Relaxed structures from a DFT study of these cases:
- P in place of one W atom in the top plane of the W(100) surface
- P in place of one W atom 1.5 Å below the W(100) surface
- P in place of one W atom 3.1 Å below the W(100) surface
- P in place of one W atom 4.6 Å below the W(100) surface

They can include metastable forms, forms that only their symmetry keeps from distorting, and reference structures, such as a clean host or a free molecule. Many lattices were held, and may come from another functional. Learned potentials proposed many of the starting structures, and made any amorphous part.

A slab (1 P and 55 W atoms), relaxed in rev-vdW-DF2 with the first 16 atoms held:
56
Lattice="8.9724 0 0 0 8.9724 0 0 0 23" pbc="T T F"
W 2.243 0 5.5
W 6.729 0 5.5
W 0 2.243 5.5
W 4.486 2.243 5.5
W 2.243 4.486 5.5
W 6.729 4.486 5.5
W 0 6.729 5.5
W 4.486 6.729 5.5
W 0 0 7.086
W 4.486 0 7.086
W 2.243 2.243 7.086
W 6.729 2.243 7.086
W 0 4.486 7.086
W 4.486 4.486 7.086
W 2.243 6.729 7.086
W 6.729 6.729 7.086
W 2.244 0 8.652
W 6.729 0.001 8.661
W 4.486 2.243 8.675
W 8.971 2.243 8.662
W 2.244 4.486 8.652
W 6.729 4.485 8.661
W 4.488 6.729 8.656
W 8.971 6.729 8.659
W 0 0.003 10.246
W 0 4.483 10.246
W 2.244 6.729 10.25
W 6.726 6.729 10.245
W 4.488 0.005 10.257
W 2.248 2.243 10.257
W 6.724 2.243 10.256
W 4.488 4.481 10.257
W 2.26 0.002 11.795
W 6.726 0.011 11.824
W 0 2.243 11.802
W 2.26 4.485 11.795
W 6.726 4.476 11.824
W 0.002 6.729 11.812
W 4.475 6.729 11.787
W 4.467 2.243 11.851
W 0.04 0.002 13.399
W 0.04 4.484 13.399
W 6.7 6.73 13.383
W 2.195 2.243 13.458
W 6.714 2.243 13.453
W 4.473 4.516 13.464
W 2.255 6.73 13.456
W 4.474 8.943 13.464
P 4.464 2.243 14.615
W 2.19 4.562 14.835
W 4.527 6.728 14.839
W 2.192 8.899 14.834
W 8.789 2.243 14.871
W 7.014 4.619 14.924
W 8.753 6.728 14.914
W 7.014 8.84 14.925

A slab (1 P and 55 W atoms), relaxed in rev-vdW-DF2 with the first 16 atoms held:
56
Lattice="8.9724 0 0 0 8.9724 0 0 0 23" pbc="T T F"
W 2.243 0 5.5
W 6.729 0 5.5
W 0 2.243 5.5
W 4.486 2.243 5.5
W 2.243 4.486 5.5
W 6.729 4.486 5.5
W 0 6.729 5.5
W 4.486 6.729 5.5
W 0 0 7.086
W 4.486 0 7.086
W 2.243 2.243 7.086
W 6.729 2.243 7.086
W 0 4.486 7.086
W 4.486 4.486 7.086
W 2.243 6.729 7.086
W 6.729 6.729 7.086
W 0 2.243 8.667
W 4.486 2.243 8.669
W 2.244 4.486 8.657
W 6.729 4.486 8.657
W 0 6.731 8.653
W 4.486 6.727 8.671
W 2.243 8.971 8.656
W 6.729 8.971 8.656
W 4.486 0 10.238
W 2.247 2.241 10.247
W 6.725 2.241 10.247
W 0 4.482 10.246
W 0 0.006 10.253
W 4.486 4.483 10.251
W 2.245 6.728 10.252
W 6.728 6.728 10.252
W 2.245 0.006 11.808
W 6.727 0.005 11.808
W 0 2.248 11.838
W 4.486 2.24 11.839
W 2.243 4.47 11.807
W 6.73 4.47 11.807
W 0 6.748 11.788
W 4.486 6.734 11.844
W 4.486 0.033 13.411
W 2.244 2.233 13.448
W 6.728 2.233 13.448
W 4.486 4.45 13.409
W 0 4.523 13.404
W 2.245 6.725 13.431
W 6.727 6.725 13.431
W 0 0.014 13.455
W 0 6.744 14.792
W 2.277 8.899 14.831
W 6.695 8.899 14.831
W 0 2.435 14.858
W 2.285 4.444 14.882
W 6.688 4.444 14.882
W 4.486 6.86 14.922
P 4.486 4.602 15.976

A slab (1 P and 55 W atoms), relaxed in rev-vdW-DF2 with the first 16 atoms held:
56
Lattice="8.9724 0 0 0 8.9724 0 0 0 23" pbc="T T F"
W 2.243 0 5.5
W 6.729 0 5.5
W 0 2.243 5.5
W 4.486 2.243 5.5
W 2.243 4.486 5.5
W 6.729 4.486 5.5
W 0 6.729 5.5
W 4.486 6.729 5.5
W 0 0 7.086
W 4.486 0 7.086
W 2.243 2.243 7.086
W 6.729 2.243 7.086
W 0 4.486 7.086
W 4.486 4.486 7.086
W 2.243 6.729 7.086
W 6.729 6.729 7.086
W 6.729 0 8.663
W 0.002 2.243 8.656
W 4.484 2.243 8.656
W 2.243 4.491 8.667
W 6.729 4.486 8.663
W 0 6.729 8.657
W 4.486 6.729 8.657
W 2.243 8.968 8.667
W 2.243 2.243 10.211
W 6.729 2.243 10.222
W 0.004 4.493 10.253
W 4.482 4.493 10.253
W 2.243 6.729 10.263
W 6.729 6.729 10.26
W 0.004 8.965 10.253
W 4.482 8.965 10.253
W 4.508 2.243 11.797
W 8.951 2.243 11.797
W 2.243 4.504 11.846
W 6.729 4.513 11.81
W 0.013 6.729 11.806
W 4.473 6.729 11.806
W 6.729 8.945 11.811
W 2.243 8.954 11.846
P 2.243 2.243 12.86
W 6.729 2.243 13.321
W 4.524 4.536 13.47
W 8.935 4.537 13.47
W 2.243 6.729 13.524
W 6.729 6.729 13.495
W 4.524 8.922 13.47
W 8.935 8.921 13.47
W 2.244 0.738 14.693
W 2.244 3.746 14.693
W 4.52 6.729 14.848
W 8.938 6.729 14.849
W 6.73 0.326 14.923
W 4.537 2.242 14.937
W 8.923 2.242 14.937
W 6.73 4.161 14.923

A slab (1 P and 55 W atoms), relaxed in rev-vdW-DF2 with the first 16 atoms held:
56
Lattice="8.9724 0 0 0 8.9724 0 0 0 23" pbc="T T F"
W 2.243 0 5.5
W 6.729 0 5.5
W 0 2.243 5.5
W 4.486 2.243 5.5
W 2.243 4.486 5.5
W 6.729 4.486 5.5
W 0 6.729 5.5
W 4.486 6.729 5.5
W 0 0 7.086
W 4.486 0 7.086
W 2.243 2.243 7.086
W 6.729 2.243 7.086
W 0 4.486 7.086
W 4.486 4.486 7.086
W 2.243 6.729 7.086
W 6.729 6.729 7.086
W 2.24 0.001 8.65
W 2.24 4.485 8.65
W 6.734 -0.001 8.661
W 4.487 2.243 8.657
W 8.964 2.243 8.675
W 6.734 4.487 8.661
W 0.002 6.729 8.664
W 4.479 6.729 8.663
W 4.479 0.004 10.233
W 2.245 2.243 10.243
W 6.72 2.243 10.242
W 4.479 4.482 10.233
W 6.73 6.729 10.235
W 0.011 0.007 10.261
W 0.011 4.479 10.261
W 2.235 6.729 10.264
W 2.26 0.01 11.821
W 6.745 0.008 11.806
W 4.439 2.243 11.809
W 2.26 4.476 11.821
W 6.745 4.478 11.806
W 4.478 6.729 11.801
W 8.941 6.729 11.829
W 0.012 2.243 11.881
W 6.623 2.243 13.388
W 4.532 4.543 13.372
W 2.192 6.729 13.402
W 6.7 6.729 13.387
W 4.532 8.915 13.372
W 0.036 0.001 13.47
W 0.037 4.484 13.469
P 1.625 2.241 13.808
W 3.873 2.243 14.539
W 2.425 4.557 14.842
W 2.426 8.901 14.843
W 6.906 4.514 14.895
W 4.217 6.729 14.896
W 8.66 6.729 14.908
W 6.906 8.944 14.895
W 8.478 2.243 15.049

A slab (1 P and 55 W atoms), relaxed in rev-vdW-DF2 with the first 16 atoms held:
56
Lattice="8.9724 0 0 0 8.9724 0 0 0 23" pbc="T T F"
W 2.243 0 5.5
W 6.729 0 5.5
W 0 2.243 5.5
W 4.486 2.243 5.5
W 2.243 4.486 5.5
W 6.729 4.486 5.5
W 0 6.729 5.5
W 4.486 6.729 5.5
W 0 0 7.086
W 4.486 0 7.086
W 2.243 2.243 7.086
W 6.729 2.243 7.086
W 0 4.486 7.086
W 4.486 4.486 7.086
W 2.243 6.729 7.086
W 6.729 6.729 7.086
W 2.241 4.486 8.65
W 2.251 0 8.673
W 6.732 0 8.659
W 0.003 2.243 8.657
W 4.48 2.248 8.668
W 6.726 4.486 8.673
W 0.003 6.729 8.657
W 4.481 6.724 8.668
W 0.001 0 10.235
W 4.498 0 10.243
W 2.243 2.247 10.246
W 6.73 2.242 10.242
W 8.969 4.486 10.235
W 2.243 6.726 10.246
W 6.73 6.731 10.242
W 4.473 4.486 10.261
P 2.217 4.488 11.565
W 2.271 0 11.811
W 6.752 0 11.818
W 4.497 2.239 11.831
W 8.952 2.22 11.811
W 6.762 4.486 11.814
W 4.497 6.733 11.831
W 8.952 6.752 11.811
W 0.057 0 13.418
W 4.542 0 13.427
W 6.72 2.237 13.43
W 2.229 2.27 13.392
W 0.082 4.486 13.371
W 4.569 4.486 13.421
W 2.23 6.702 13.392
W 6.72 6.735 13.429
W 2.468 0 14.852
W 6.994 0 14.892
W 4.257 2.249 14.867
W 8.789 2.244 14.862
W 2.531 4.486 14.89
W 7.046 4.486 14.873
W 4.256 6.723 14.867
W 8.788 6.729 14.862

A slab (1 P and 55 W atoms), relaxed in rev-vdW-DF2 with the first 16 atoms held:
56
Lattice="8.9724 0 0 0 8.9724 0 0 0 23" pbc="T T F"
W 2.243 0 5.5
W 6.729 0 5.5
W 0 2.243 5.5
W 4.486 2.243 5.5
W 2.243 4.486 5.5
W 6.729 4.486 5.5
W 0 6.729 5.5
W 4.486 6.729 5.5
W 0 0 7.086
W 4.486 0 7.086
W 2.243 2.243 7.086
W 6.729 2.243 7.086
W 0 4.486 7.086
W 4.486 4.486 7.086
W 2.243 6.729 7.086
W 6.729 6.729 7.086
W 6.732 0.005 8.653
W 4.487 2.243 8.653
W 8.967 2.243 8.655
W 2.246 4.495 8.666
W 6.732 4.482 8.653
W 0.003 6.729 8.667
W 4.478 6.729 8.665
W 2.246 8.964 8.666
W 4.499 0.013 10.235
W 8.967 0.004 10.234
W 2.241 2.243 10.238
W 6.728 2.243 10.244
W 4.499 4.473 10.235
W 8.967 4.483 10.234
W 6.718 6.729 10.237
P 2.245 6.73 10.27
W 6.742 0.004 11.814
W 4.47 2.243 11.818
W 8.947 2.243 11.808
W 2.26 4.489 11.798
W 6.742 4.482 11.814
W 4.442 6.729 11.796
W 8.952 6.729 11.8
W 2.26 8.969 11.798
W 2.188 2.243 13.393
W 6.688 2.243 13.419
W 0.048 4.49 13.399
W 4.522 4.492 13.402
W 2.205 6.729 13.397
W 6.684 6.729 13.388
W 0.048 8.968 13.399
W 4.522 8.967 13.402
W 4.206 2.243 14.88
W 8.734 2.243 14.868
W 2.497 4.495 14.887
W 6.987 4.508 14.872
W 4.2 6.729 14.893
W 8.713 6.729 14.883
W 2.497 8.963 14.887
W 6.987 8.951 14.872
